Relaxed structures from a DFT study of Zn on Al's site at the coherent twin boundary on (111) in Al (Fm-3m)

They can include metastable forms, forms that only their symmetry keeps from distorting, and reference structures, such as a clean host or a free molecule. Many lattices were held, and may come from another functional. Learned potentials proposed many of the starting structures, and made any amorphous part.

A periodic cell with the fault and a point defect at one site (191 Al and 1 Zn atoms), relaxed in r2SCAN:
192
Lattice="8.4618 -4.8854 0 0 9.7708 0 0 0 36.9409" pbc="T T T"
Al 5.641 -3.257 2.263
Al 1.41 -0.814 2.263
Al 4.231 -0.814 2.263
Al 7.051 -0.814 2.263
Al 0 1.628 2.263
Al 2.821 1.628 2.262
Al 5.641 1.628 2.263
Al 1.41 4.071 2.263
Al 4.231 4.071 2.263
Al 7.052 4.071 2.263
Al 0 6.514 2.263
Al 2.821 6.514 2.263
Al 7.052 -4.071 4.571
Al 2.821 -1.628 4.57
Al 5.64 -1.628 4.571
Al 1.411 0.815 4.572
Al 4.23 0.815 4.572
Al 7.051 0.815 4.571
Al 0 3.257 4.57
Al 2.821 3.256 4.572
Al 5.641 3.257 4.57
Al 1.41 5.699 4.571
Al 4.231 5.699 4.571
Al 0.001 8.143 4.571
Al 4.23 -2.442 6.873
Al 7.053 -2.442 6.873
Al 0.002 0.001 6.873
Al 2.821 0.006 6.877
Al 5.639 0.001 6.873
Al 1.415 2.44 6.877
Al 4.226 2.44 6.877
Al 7.05 2.443 6.873
Al 0 4.884 6.873
Al 2.821 4.883 6.873
Al 5.641 4.884 6.873
Al 1.411 7.329 6.873
Al 5.641 -3.257 9.192
Al 1.414 -0.809 9.192
Al 4.227 -0.809 9.192
Al 7.052 -0.814 9.192
Al 0.007 1.629 9.192
Zn 2.821 1.628 9.192
Al 5.635 1.629 9.192
Al 1.413 4.065 9.192
Al 4.228 4.065 9.192
Al 7.051 4.071 9.192
Al 0 6.514 9.192
Al 2.821 6.514 9.192
Al 4.23 -2.442 11.511
Al 7.053 -2.442 11.511
Al 0.002 0.001 11.511
Al 2.821 0.006 11.507
Al 5.639 0.001 11.511
Al 1.415 2.44 11.507
Al 4.226 2.44 11.507
Al 7.05 2.443 11.511
Al 0 4.884 11.511
Al 2.821 4.883 11.511
Al 5.641 4.884 11.511
Al 1.411 7.329 11.511
Al 7.052 -4.071 13.813
Al 2.821 -1.628 13.813
Al 5.64 -1.628 13.813
Al 1.411 0.815 13.812
Al 4.23 0.815 13.812
Al 7.051 0.815 13.813
Al 0 3.257 13.813
Al 2.821 3.256 13.812
Al 5.641 3.257 13.813
Al 1.41 5.699 13.813
Al 4.231 5.699 13.813
Al 0.001 8.143 13.813
Al 5.641 -3.257 16.121
Al 1.41 -0.814 16.121
Al 4.231 -0.814 16.121
Al 7.051 -0.814 16.121
Al 0 1.628 16.121
Al 2.821 1.628 16.121
Al 5.641 1.628 16.121
Al 1.41 4.071 16.121
Al 4.231 4.071 16.121
Al 7.052 4.071 16.121
Al 0 6.514 16.121
Al 2.821 6.514 16.121
Al 4.231 -2.443 18.425
Al 7.052 -2.443 18.425
Al 0 0 18.424
Al 2.821 0 18.425
Al 5.641 0 18.424
Al 1.41 2.443 18.425
Al 4.231 2.443 18.425
Al 7.051 2.443 18.425
Al 0 4.885 18.425
Al 2.821 4.885 18.424
Al 5.641 4.885 18.425
Al 1.41 7.328 18.425
Al 7.052 -4.071 20.729
Al 2.821 -1.628 20.729
Al 5.641 -1.628 20.729
Al 1.41 0.814 20.729
Al 4.231 0.814 20.729
Al 7.051 0.814 20.729
Al 0 3.257 20.729
Al 2.821 3.257 20.729
Al 5.641 3.257 20.729
Al 1.41 5.699 20.729
Al 4.231 5.699 20.729
Al 0 8.143 20.729
Al 5.641 -3.257 23.036
Al 1.411 -0.814 23.037
Al 4.231 -0.814 23.037
Al 7.051 -0.814 23.037
Al 0.001 1.628 23.037
Al 2.821 1.628 23.037
Al 5.64 1.628 23.037
Al 1.411 4.071 23.037
Al 4.23 4.071 23.037
Al 7.052 4.071 23.037
Al 0 6.514 23.036
Al 2.821 6.514 23.037
Al 4.231 -2.443 25.339
Al 7.052 -2.443 25.339
Al 0.001 0 25.339
Al 2.821 0 25.339
Al 5.641 0 25.339
Al 1.411 2.442 25.339
Al 4.231 2.442 25.339
Al 7.051 2.443 25.339
Al 0 4.885 25.339
Al 2.821 4.885 25.339
Al 5.641 4.885 25.339
Al 1.41 7.328 25.339
Al 7.052 -4.071 27.662
Al 2.821 -1.628 27.662
Al 5.641 -1.628 27.662
Al 1.41 0.814 27.662
Al 4.231 0.814 27.662
Al 7.051 0.814 27.662
Al 0 3.257 27.662
Al 2.821 3.257 27.662
Al 5.641 3.257 27.662
Al 1.41 5.699 27.662
Al 4.231 5.699 27.662
Al 0 8.143 27.662
Al 4.231 -2.443 29.985
Al 7.052 -2.443 29.985
Al 0.001 0 29.985
Al 2.821 0 29.985
Al 5.641 0 29.985
Al 1.411 2.442 29.985
Al 4.231 2.442 29.985
Al 7.051 2.443 29.985
Al 0 4.885 29.985
Al 2.821 4.885 29.985
Al 5.641 4.885 29.985
Al 1.41 7.328 29.985
Al 5.641 -3.257 32.288
Al 1.411 -0.814 32.288
Al 4.231 -0.814 32.288
Al 7.051 -0.814 32.288
Al 0.001 1.628 32.288
Al 2.821 1.628 32.288
Al 5.64 1.628 32.288
Al 1.411 4.071 32.288
Al 4.23 4.071 32.288
Al 7.052 4.071 32.288
Al 0 6.514 32.288
Al 2.821 6.514 32.288
Al 7.052 -4.071 34.595
Al 2.821 -1.628 34.595
Al 5.641 -1.628 34.595
Al 1.41 0.814 34.595
Al 4.231 0.814 34.595
Al 7.051 0.814 34.595
Al 0 3.257 34.595
Al 2.821 3.257 34.595
Al 5.641 3.257 34.595
Al 1.41 5.699 34.595
Al 4.231 5.699 34.595
Al 0 8.143 34.595
Al 4.231 -2.443 36.9
Al 7.052 -2.443 36.9
Al 0 0 36.9
Al 2.821 0 36.899
Al 5.641 0 36.9
Al 1.41 2.443 36.899
Al 4.231 2.443 36.899
Al 7.051 2.443 36.9
Al 0 4.885 36.9
Al 2.821 4.885 36.9
Al 5.641 4.885 36.9
Al 1.41 7.328 36.9

A periodic cell with the fault and a point defect at one site (191 Al and 1 Zn atoms), relaxed in r2SCAN:
192
Lattice="8.4618 -4.8854 0 0 9.7708 0 0 0 36.9409" pbc="T T T"
Al 5.642 -3.257 2.262
Al 1.41 -0.814 2.262
Al 4.23 -0.814 2.261
Al 7.051 -0.815 2.261
Al 0 1.628 2.262
Al 2.82 1.628 2.262
Al 5.642 1.629 2.261
Al 1.41 4.071 2.261
Al 4.231 4.072 2.261
Al 7.052 4.071 2.262
Al 0 6.514 2.262
Al 2.82 6.514 2.261
Al 7.055 -4.073 4.571
Al 2.819 -1.628 4.569
Al 5.641 -1.629 4.57
Al 1.407 0.812 4.571
Al 4.23 0.815 4.57
Al 7.052 0.815 4.57
Al 0 3.256 4.569
Al 2.821 3.256 4.57
Al 5.642 3.258 4.569
Al 1.41 5.7 4.57
Al 4.232 5.7 4.57
Al 0 8.146 4.571
Al 7.056 -2.45 6.87
Al 4.231 -2.443 6.87
Zn 0 0 6.854
Al 2.812 0 6.87
Al 5.641 0 6.87
Al 1.406 2.435 6.87
Al 4.231 2.443 6.87
Al 7.056 2.45 6.87
Al 0 4.885 6.87
Al 2.821 4.885 6.87
Al 5.65 4.885 6.87
Al 1.406 7.336 6.87
Al 5.644 -3.258 9.192
Al 1.405 -0.811 9.185
Al 4.23 -0.814 9.19
Al 7.052 -0.815 9.19
Al 0 1.623 9.185
Al 2.818 1.627 9.192
Al 5.641 1.629 9.19
Al 1.41 4.071 9.19
Al 4.231 4.071 9.19
Al 7.057 4.074 9.185
Al 0 6.517 9.192
Al 2.82 6.514 9.19
Al 4.231 -2.443 11.513
Al 7.052 -2.443 11.514
Al 0 0 11.509
Al 2.82 -0.001 11.514
Al 5.641 0 11.514
Al 1.409 2.442 11.514
Al 4.231 2.443 11.513
Al 7.051 2.444 11.514
Al 0 4.886 11.513
Al 2.821 4.885 11.514
Al 5.642 4.885 11.514
Al 1.411 7.329 11.514
Al 7.052 -4.071 13.816
Al 2.821 -1.628 13.815
Al 5.642 -1.629 13.815
Al 1.41 0.814 13.816
Al 4.23 0.814 13.815
Al 7.052 0.815 13.815
Al 0 3.257 13.815
Al 2.82 3.257 13.815
Al 5.641 3.257 13.815
Al 1.41 5.7 13.815
Al 4.231 5.7 13.815
Al 0 8.143 13.816
Al 5.642 -3.257 16.122
Al 1.41 -0.814 16.122
Al 4.231 -0.814 16.122
Al 7.052 -0.815 16.122
Al 0 1.628 16.122
Al 2.82 1.628 16.122
Al 5.641 1.629 16.122
Al 1.41 4.071 16.122
Al 4.231 4.071 16.122
Al 7.052 4.071 16.122
Al 0 6.514 16.122
Al 2.82 6.514 16.122
Al 4.231 -2.443 18.426
Al 7.052 -2.443 18.426
Al 0 0 18.426
Al 2.82 0 18.426
Al 5.641 0 18.426
Al 1.41 2.442 18.426
Al 4.231 2.443 18.426
Al 7.052 2.443 18.426
Al 0 4.885 18.426
Al 2.821 4.885 18.426
Al 5.642 4.885 18.426
Al 1.41 7.329 18.426
Al 7.052 -4.071 20.73
Al 2.82 -1.628 20.73
Al 5.641 -1.629 20.731
Al 1.41 0.814 20.73
Al 4.23 0.814 20.731
Al 7.052 0.815 20.731
Al 0 3.256 20.73
Al 2.82 3.257 20.731
Al 5.642 3.257 20.73
Al 1.41 5.7 20.731
Al 4.231 5.7 20.731
Al 0 8.143 20.73
Al 5.642 -3.257 23.038
Al 1.41 -0.814 23.038
Al 4.23 -0.814 23.037
Al 7.052 -0.815 23.037
Al 0 1.628 23.038
Al 2.82 1.628 23.038
Al 5.641 1.629 23.037
Al 1.41 4.071 23.037
Al 4.231 4.071 23.037
Al 7.052 4.071 23.038
Al 0 6.514 23.038
Al 2.82 6.514 23.037
Al 4.231 -2.443 25.34
Al 7.052 -2.443 25.34
Al 0 0 25.34
Al 2.82 0 25.34
Al 5.641 0 25.34
Al 1.41 2.442 25.34
Al 4.231 2.443 25.34
Al 7.052 2.443 25.34
Al 0 4.885 25.34
Al 2.821 4.885 25.34
Al 5.642 4.885 25.34
Al 1.41 7.329 25.34
Al 7.052 -4.071 27.662
Al 2.82 -1.628 27.663
Al 5.641 -1.629 27.663
Al 1.41 0.814 27.662
Al 4.231 0.814 27.663
Al 7.052 0.814 27.663
Al 0 3.256 27.663
Al 2.821 3.257 27.663
Al 5.642 3.257 27.663
Al 1.41 5.7 27.663
Al 4.231 5.7 27.663
Al 0 8.143 27.662
Al 4.231 -2.443 29.985
Al 7.052 -2.443 29.985
Al 0 0 29.985
Al 2.82 0 29.985
Al 5.641 0 29.986
Al 1.41 2.442 29.985
Al 4.231 2.443 29.985
Al 7.052 2.443 29.985
Al 0 4.885 29.985
Al 2.821 4.885 29.986
Al 5.642 4.885 29.985
Al 1.41 7.329 29.985
Al 5.641 -3.257 32.287
Al 1.41 -0.814 32.287
Al 4.23 -0.814 32.288
Al 7.052 -0.815 32.288
Al 0 1.628 32.287
Al 2.821 1.629 32.287
Al 5.642 1.629 32.288
Al 1.41 4.071 32.288
Al 4.231 4.071 32.288
Al 7.052 4.071 32.287
Al 0 6.514 32.287
Al 2.82 6.514 32.288
Al 7.051 -4.071 34.594
Al 2.82 -1.628 34.595
Al 5.641 -1.629 34.594
Al 1.411 0.814 34.594
Al 4.231 0.814 34.594
Al 7.052 0.814 34.594
Al 0 3.257 34.595
Al 2.821 3.257 34.594
Al 5.641 3.257 34.595
Al 1.41 5.7 34.594
Al 4.231 5.7 34.594
Al 0 8.142 34.594
Al 4.231 -2.443 36.898
Al 7.051 -2.442 36.898
Al 0 0 36.897
Al 2.821 0 36.898
Al 5.641 0 36.898
Al 1.411 2.443 36.898
Al 4.231 2.443 36.898
Al 7.051 2.442 36.898
Al 0 4.885 36.898
Al 2.821 4.885 36.898
Al 5.641 4.885 36.898
Al 1.41 7.328 36.898

A periodic cell with the fault and a point defect at one site (191 Al and 1 Zn atoms), relaxed in r2SCAN:
192
Lattice="8.4618 -4.8854 0 0 9.7708 0 0 0 36.9409" pbc="T T T"
Al 5.642 -3.257 2.262
Al 1.41 -0.809 2.266
Al 4.231 -0.814 2.261
Al 7.052 -0.815 2.262
Al 0.004 1.626 2.266
Al 2.816 1.626 2.266
Al 5.64 1.628 2.262
Al 1.41 4.071 2.261
Al 4.23 4.07 2.262
Al 7.052 4.071 2.261
Al 0.001 6.515 2.262
Al 2.82 6.515 2.262
Al 7.06 -4.071 4.567
Al 2.816 -1.622 4.567
Al 5.641 -1.628 4.567
Zn 1.41 0.814 4.564
Al 4.223 0.815 4.567
Al 7.051 0.814 4.568
Al 0.004 3.25 4.567
Al 2.817 3.25 4.567
Al 5.641 3.257 4.567
Al 1.41 5.7 4.567
Al 4.231 5.7 4.568
Al 0.004 8.149 4.567
Al 4.23 -2.441 6.868
Al 7.053 -2.443 6.869
Al 0.005 0.003 6.861
Al 2.815 0.003 6.861
Al 5.639 0 6.868
Al 1.41 2.437 6.861
Al 4.23 2.442 6.869
Al 7.052 2.444 6.868
Al 0.001 4.884 6.868
Al 2.82 4.884 6.868
Al 5.643 4.885 6.868
Al 1.41 7.329 6.869
Al 5.642 -3.258 9.191
Al 1.41 -0.813 9.19
Al 4.23 -0.814 9.19
Al 7.053 -0.815 9.191
Al 0.001 1.628 9.19
Al 2.819 1.628 9.19
Al 5.64 1.628 9.191
Al 1.41 4.071 9.19
Al 4.23 4.071 9.191
Al 7.052 4.071 9.19
Al 0 6.515 9.191
Al 2.821 6.515 9.191
Al 4.231 -2.442 11.513
Al 7.052 -2.443 11.514
Al 0 0 11.515
Al 2.821 0 11.515
Al 5.641 0 11.513
Al 1.41 2.443 11.515
Al 4.231 2.443 11.514
Al 7.052 2.443 11.513
Al 0 4.885 11.513
Al 2.82 4.885 11.513
Al 5.642 4.885 11.513
Al 1.41 7.328 11.514
Al 7.052 -4.071 13.815
Al 2.821 -1.628 13.815
Al 5.641 -1.629 13.815
Al 1.41 0.814 13.816
Al 4.231 0.814 13.815
Al 7.051 0.814 13.815
Al 0 3.257 13.815
Al 2.82 3.257 13.815
Al 5.641 3.257 13.815
Al 1.41 5.7 13.815
Al 4.231 5.7 13.815
Al 0 8.143 13.815
Al 5.642 -3.257 16.122
Al 1.41 -0.814 16.122
Al 4.23 -0.814 16.122
Al 7.052 -0.815 16.122
Al 0 1.628 16.122
Al 2.82 1.628 16.122
Al 5.641 1.629 16.122
Al 1.41 4.071 16.122
Al 4.231 4.071 16.122
Al 7.052 4.072 16.122
Al 0 6.514 16.122
Al 2.82 6.514 16.122
Al 4.231 -2.442 18.426
Al 7.052 -2.443 18.426
Al 0 0 18.426
Al 2.82 0 18.426
Al 5.641 0 18.426
Al 1.41 2.442 18.426
Al 4.23 2.442 18.426
Al 7.052 2.443 18.426
Al 0 4.885 18.426
Al 2.82 4.885 18.426
Al 5.642 4.885 18.426
Al 1.41 7.329 18.426
Al 7.052 -4.071 20.731
Al 2.82 -1.628 20.731
Al 5.641 -1.628 20.73
Al 1.41 0.814 20.731
Al 4.23 0.814 20.731
Al 7.051 0.814 20.73
Al 0 3.256 20.731
Al 2.82 3.256 20.731
Al 5.641 3.257 20.73
Al 1.41 5.7 20.73
Al 4.231 5.7 20.73
Al 0 8.143 20.731
Al 5.641 -3.257 23.038
Al 1.41 -0.814 23.038
Al 4.23 -0.814 23.038
Al 7.051 -0.814 23.038
Al 0 1.628 23.038
Al 2.82 1.628 23.038
Al 5.641 1.629 23.038
Al 1.41 4.071 23.038
Al 4.231 4.071 23.038
Al 7.052 4.071 23.038
Al 0 6.514 23.038
Al 2.82 6.514 23.038
Al 4.231 -2.442 25.34
Al 7.052 -2.443 25.34
Al 0 0 25.34
Al 2.82 0 25.34
Al 5.641 0 25.34
Al 1.41 2.443 25.34
Al 4.23 2.442 25.34
Al 7.052 2.443 25.34
Al 0 4.885 25.34
Al 2.82 4.885 25.34
Al 5.642 4.885 25.34
Al 1.41 7.329 25.34
Al 7.052 -4.071 27.663
Al 2.82 -1.628 27.663
Al 5.641 -1.628 27.663
Al 1.41 0.814 27.662
Al 4.23 0.814 27.663
Al 7.051 0.814 27.663
Al 0 3.256 27.663
Al 2.82 3.256 27.663
Al 5.641 3.257 27.663
Al 1.41 5.7 27.663
Al 4.231 5.7 27.663
Al 0 8.143 27.663
Al 4.231 -2.442 29.986
Al 7.051 -2.443 29.985
Al 0 0 29.985
Al 2.82 0 29.985
Al 5.641 0 29.986
Al 1.41 2.442 29.985
Al 4.231 2.443 29.985
Al 7.052 2.443 29.986
Al 0 4.885 29.986
Al 2.82 4.885 29.986
Al 5.642 4.886 29.986
Al 1.41 7.328 29.985
Al 5.641 -3.257 32.288
Al 1.41 -0.815 32.288
Al 4.231 -0.814 32.288
Al 7.051 -0.814 32.288
Al 0 1.629 32.288
Al 2.821 1.629 32.288
Al 5.641 1.629 32.288
Al 1.41 4.071 32.288
Al 4.231 4.071 32.288
Al 7.051 4.071 32.288
Al 0 6.514 32.288
Al 2.82 6.514 32.288
Al 7.051 -4.071 34.594
Al 2.821 -1.629 34.594
Al 5.641 -1.628 34.594
Al 1.41 0.814 34.594
Al 4.231 0.814 34.594
Al 7.051 0.814 34.594
Al 0 3.257 34.594
Al 2.821 3.257 34.594
Al 5.642 3.257 34.594
Al 1.41 5.699 34.594
Al 4.231 5.7 34.594
Al 0 8.142 34.594
Al 4.23 -2.442 36.898
Al 7.052 -2.443 36.899
Al 0.001 0 36.9
Al 2.82 0 36.9
Al 5.641 0 36.898
Al 1.41 2.442 36.9
Al 4.231 2.442 36.899
Al 7.052 2.443 36.898
Al 0 4.885 36.898
Al 2.821 4.885 36.898
Al 5.642 4.886 36.898
Al 1.41 7.329 36.899

A periodic cell with the fault and a point defect at one site (191 Al and 1 Zn atoms), relaxed in r2SCAN:
192
Lattice="8.4618 -4.8854 0 0 9.7708 0 0 0 36.9409" pbc="T T T"
Al 5.641 -3.257 2.26
Al 1.414 -0.808 2.26
Al 4.227 -0.808 2.26
Al 7.052 -0.814 2.26
Al 0.008 1.628 2.26
Zn 2.821 1.628 2.256
Al 5.633 1.628 2.26
Al 1.414 4.064 2.26
Al 4.227 4.064 2.26
Al 7.051 4.071 2.26
Al 0 6.514 2.26
Al 2.821 6.514 2.26
Al 7.053 -4.071 4.565
Al 2.821 -1.628 4.566
Al 5.641 -1.628 4.565
Al 1.415 0.817 4.56
Al 4.227 0.817 4.56
Al 7.05 0.814 4.565
Al 0 3.257 4.566
Al 2.821 3.252 4.56
Al 5.641 3.257 4.566
Al 1.411 5.699 4.565
Al 4.23 5.699 4.565
Al 0.001 8.143 4.565
Al 4.231 -2.442 6.868
Al 7.052 -2.443 6.868
Al 0.001 0 6.867
Al 2.821 0.001 6.866
Al 5.64 0 6.867
Al 1.411 2.442 6.866
Al 4.23 2.442 6.866
Al 7.051 2.442 6.868
Al 0.001 4.885 6.868
Al 2.821 4.884 6.867
Al 5.641 4.885 6.868
Al 1.41 7.329 6.868
Al 5.641 -3.257 9.191
Al 1.41 -0.814 9.191
Al 4.231 -0.814 9.191
Al 7.052 -0.815 9.191
Al 0 1.628 9.191
Al 2.821 1.628 9.192
Al 5.641 1.628 9.191
Al 1.411 4.071 9.191
Al 4.231 4.071 9.191
Al 7.051 4.071 9.191
Al 0 6.514 9.191
Al 2.821 6.514 9.191
Al 4.231 -2.442 11.513
Al 7.052 -2.443 11.513
Al 0 0 11.513
Al 2.821 0 11.514
Al 5.641 0 11.513
Al 1.41 2.443 11.514
Al 4.231 2.443 11.514
Al 7.051 2.443 11.513
Al 0 4.885 11.513
Al 2.821 4.885 11.513
Al 5.641 4.885 11.513
Al 1.411 7.328 11.513
Al 7.052 -4.071 13.815
Al 2.821 -1.628 13.815
Al 5.641 -1.628 13.815
Al 1.411 0.814 13.815
Al 4.231 0.814 13.815
Al 7.051 0.814 13.815
Al 0 3.257 13.815
Al 2.821 3.257 13.815
Al 5.641 3.257 13.815
Al 1.411 5.699 13.815
Al 4.231 5.699 13.815
Al 0 8.143 13.815
Al 5.641 -3.257 16.122
Al 1.411 -0.814 16.123
Al 4.23 -0.814 16.123
Al 7.051 -0.814 16.123
Al 0.001 1.629 16.123
Al 2.821 1.628 16.123
Al 5.64 1.629 16.123
Al 1.411 4.07 16.123
Al 4.231 4.07 16.123
Al 7.051 4.071 16.123
Al 0 6.514 16.122
Al 2.821 6.514 16.123
Al 4.231 -2.442 18.427
Al 7.052 -2.443 18.427
Al 0.001 0 18.427
Al 2.821 0 18.427
Al 5.641 0 18.427
Al 1.411 2.442 18.427
Al 4.231 2.442 18.427
Al 7.051 2.443 18.427
Al 0 4.885 18.427
Al 2.821 4.885 18.427
Al 5.641 4.885 18.427
Al 1.41 7.328 18.427
Al 7.052 -4.071 20.731
Al 2.821 -1.628 20.731
Al 5.641 -1.628 20.731
Al 1.411 0.814 20.731
Al 4.231 0.814 20.731
Al 7.051 0.814 20.731
Al 0 3.257 20.731
Al 2.821 3.257 20.731
Al 5.641 3.257 20.731
Al 1.41 5.699 20.731
Al 4.231 5.699 20.731
Al 0 8.143 20.731
Al 5.641 -3.257 23.039
Al 1.411 -0.814 23.039
Al 4.231 -0.814 23.039
Al 7.051 -0.814 23.039
Al 0.001 1.628 23.039
Al 2.821 1.628 23.038
Al 5.641 1.628 23.039
Al 1.411 4.071 23.039
Al 4.231 4.071 23.039
Al 7.052 4.071 23.039
Al 0 6.514 23.039
Al 2.821 6.514 23.039
Al 4.231 -2.442 25.341
Al 7.052 -2.443 25.341
Al 0.001 0 25.341
Al 2.821 0.001 25.341
Al 5.641 0 25.341
Al 1.411 2.442 25.341
Al 4.23 2.442 25.341
Al 7.051 2.443 25.341
Al 0 4.885 25.341
Al 2.821 4.885 25.341
Al 5.641 4.885 25.341
Al 1.411 7.328 25.341
Al 7.052 -4.071 27.664
Al 2.821 -1.628 27.663
Al 5.641 -1.628 27.664
Al 1.411 0.814 27.663
Al 4.23 0.814 27.663
Al 7.051 0.814 27.664
Al 0 3.257 27.663
Al 2.821 3.256 27.663
Al 5.641 3.257 27.663
Al 1.411 5.699 27.664
Al 4.231 5.699 27.664
Al 0 8.143 27.664
Al 4.231 -2.442 29.986
Al 7.052 -2.443 29.986
Al 0 0 29.986
Al 2.821 0 29.985
Al 5.641 0 29.986
Al 1.41 2.443 29.985
Al 4.231 2.443 29.985
Al 7.051 2.443 29.986
Al 0 4.885 29.986
Al 2.821 4.885 29.986
Al 5.641 4.885 29.986
Al 1.41 7.328 29.986
Al 5.641 -3.257 32.287
Al 1.41 -0.814 32.287
Al 4.231 -0.814 32.287
Al 7.051 -0.814 32.287
Al 0 1.628 32.287
Al 2.821 1.628 32.287
Al 5.641 1.628 32.287
Al 1.41 4.071 32.287
Al 4.231 4.071 32.287
Al 7.052 4.071 32.287
Al 0 6.514 32.287
Al 2.821 6.514 32.287
Al 7.052 -4.071 34.594
Al 2.821 -1.628 34.595
Al 5.641 -1.628 34.594
Al 1.411 0.815 34.596
Al 4.23 0.815 34.596
Al 7.051 0.815 34.594
Al 0 3.257 34.595
Al 2.821 3.256 34.596
Al 5.641 3.257 34.595
Al 1.41 5.699 34.594
Al 4.231 5.699 34.594
Al 0.001 8.143 34.594
Al 4.23 -2.442 36.899
Al 7.053 -2.443 36.899
Al 0 0 36.897
Al 2.821 0.005 36.903
Al 5.641 0 36.897
Al 1.415 2.44 36.903
Al 4.227 2.44 36.903
Al 7.05 2.443 36.899
Al 0.001 4.885 36.899
Al 2.821 4.885 36.897
Al 5.641 4.885 36.899
Al 1.411 7.329 36.899

A periodic cell with the fault and a point defect at one site (191 Al and 1 Zn atoms), relaxed in r2SCAN:
192
Lattice="8.4618 -4.8854 0 0 9.7708 0 0 0 36.9409" pbc="T T T"
Al 5.641 -3.257 2.26
Al 1.406 -0.812 2.254
Al 4.23 -0.814 2.259
Al 7.052 -0.815 2.259
Al 0 1.623 2.254
Al 2.82 1.628 2.26
Al 5.642 1.63 2.259
Al 1.41 4.07 2.259
Al 4.232 4.071 2.259
Al 7.056 4.074 2.254
Al 0 6.514 2.26
Al 2.82 6.515 2.259
Al 7.052 -4.072 4.564
Al 2.82 -1.628 4.565
Al 5.642 -1.629 4.566
Al 1.41 0.814 4.564
Al 4.23 0.814 4.566
Al 7.052 0.815 4.566
Al 0 3.257 4.565
Al 2.82 3.257 4.566
Al 5.642 3.257 4.565
Al 1.41 5.7 4.566
Al 4.231 5.699 4.566
Al 0 8.143 4.564
Al 4.231 -2.443 6.868
Al 7.051 -2.443 6.868
Al 0 0 6.868
Al 2.821 0 6.868
Al 5.641 0 6.869
Al 1.41 2.443 6.868
Al 4.231 2.443 6.868
Al 7.052 2.443 6.868
Al 0 4.886 6.868
Al 2.821 4.885 6.869
Al 5.641 4.886 6.868
Al 1.41 7.328 6.868
Al 5.641 -3.257 9.19
Al 1.41 -0.814 9.191
Al 4.231 -0.814 9.191
Al 7.052 -0.814 9.191
Al 0 1.629 9.191
Al 2.82 1.628 9.19
Al 5.641 1.629 9.191
Al 1.41 4.071 9.191
Al 4.231 4.071 9.191
Al 7.051 4.071 9.191
Al 0 6.514 9.19
Al 2.82 6.514 9.191
Al 4.231 -2.443 11.513
Al 7.052 -2.443 11.513
Al 0 0 11.513
Al 2.82 0 11.513
Al 5.641 0 11.513
Al 1.41 2.442 11.513
Al 4.231 2.443 11.513
Al 7.052 2.443 11.513
Al 0 4.885 11.513
Al 2.821 4.885 11.513
Al 5.642 4.885 11.513
Al 1.41 7.329 11.513
Al 7.052 -4.071 13.815
Al 2.82 -1.628 13.815
Al 5.641 -1.629 13.815
Al 1.41 0.814 13.815
Al 4.23 0.814 13.815
Al 7.052 0.815 13.815
Al 0 3.256 13.815
Al 2.82 3.257 13.815
Al 5.642 3.257 13.815
Al 1.41 5.7 13.815
Al 4.231 5.7 13.815
Al 0 8.143 13.815
Al 5.642 -3.257 16.122
Al 1.41 -0.814 16.123
Al 4.231 -0.814 16.122
Al 7.052 -0.814 16.122
Al 0 1.628 16.123
Al 2.82 1.628 16.122
Al 5.641 1.629 16.122
Al 1.41 4.071 16.122
Al 4.231 4.071 16.122
Al 7.052 4.071 16.123
Al 0 6.514 16.122
Al 2.821 6.514 16.122
Al 4.231 -2.443 18.427
Al 7.052 -2.443 18.427
Al 0 0 18.427
Al 2.82 0 18.427
Al 5.641 0 18.427
Al 1.41 2.442 18.427
Al 4.231 2.443 18.427
Al 7.052 2.443 18.427
Al 0 4.885 18.427
Al 2.821 4.885 18.427
Al 5.642 4.885 18.427
Al 1.41 7.329 18.427
Al 7.052 -4.071 20.731
Al 2.82 -1.628 20.731
Al 5.641 -1.629 20.731
Al 1.41 0.814 20.731
Al 4.231 0.814 20.731
Al 7.052 0.814 20.731
Al 0 3.256 20.731
Al 2.821 3.257 20.731
Al 5.642 3.257 20.731
Al 1.41 5.7 20.731
Al 4.231 5.7 20.731
Al 0 8.143 20.731
Al 5.642 -3.257 23.039
Al 1.41 -0.814 23.039
Al 4.23 -0.814 23.039
Al 7.052 -0.815 23.039
Al 0 1.628 23.039
Al 2.82 1.628 23.039
Al 5.641 1.629 23.039
Al 1.41 4.071 23.039
Al 4.231 4.071 23.039
Al 7.052 4.071 23.039
Al 0 6.515 23.039
Al 2.82 6.514 23.039
Al 4.231 -2.443 25.341
Al 7.052 -2.443 25.341
Al 0 0 25.341
Al 2.82 0 25.341
Al 5.641 0 25.341
Al 1.41 2.442 25.341
Al 4.231 2.443 25.341
Al 7.052 2.443 25.341
Al 0 4.885 25.341
Al 2.821 4.885 25.341
Al 5.642 4.885 25.341
Al 1.41 7.329 25.341
Al 7.051 -4.071 27.663
Al 2.82 -1.628 27.664
Al 5.641 -1.629 27.663
Al 1.41 0.814 27.663
Al 4.231 0.814 27.663
Al 7.052 0.814 27.663
Al 0 3.257 27.664
Al 2.82 3.257 27.663
Al 5.641 3.257 27.664
Al 1.41 5.7 27.663
Al 4.231 5.7 27.663
Al 0 8.142 27.663
Al 4.231 -2.443 29.986
Al 7.052 -2.443 29.986
Al 0 0 29.986
Al 2.821 0 29.986
Al 5.641 0 29.985
Al 1.41 2.443 29.986
Al 4.231 2.443 29.986
Al 7.051 2.443 29.986
Al 0 4.885 29.986
Al 2.821 4.885 29.985
Al 5.641 4.885 29.986
Al 1.41 7.328 29.986
Al 5.642 -3.257 32.288
Al 1.41 -0.814 32.289
Al 4.23 -0.814 32.288
Al 7.052 -0.815 32.288
Al 0 1.628 32.289
Al 2.82 1.628 32.288
Al 5.642 1.629 32.288
Al 1.41 4.071 32.288
Al 4.231 4.071 32.288
Al 7.052 4.072 32.289
Al 0 6.514 32.288
Al 2.82 6.514 32.288
Al 7.056 -4.074 34.6
Al 2.82 -1.628 34.594
Al 5.642 -1.63 34.595
Al 1.406 0.812 34.6
Al 4.23 0.814 34.595
Al 7.052 0.815 34.595
Al 0 3.257 34.594
Al 2.82 3.256 34.595
Al 5.641 3.257 34.594
Al 1.41 5.7 34.595
Al 4.232 5.7 34.595
Al 0 8.148 34.6
Al 4.231 -2.443 36.897
Al 7.055 -2.45 36.897
Zn 0 0 36.897
Al 2.813 0 36.897
Al 5.641 0 36.897
Al 1.406 2.436 36.897
Al 4.231 2.443 36.897
Al 7.055 2.45 36.897
Al 0 4.885 36.897
Al 2.821 4.885 36.897
Al 5.649 4.885 36.897
Al 1.406 7.335 36.897
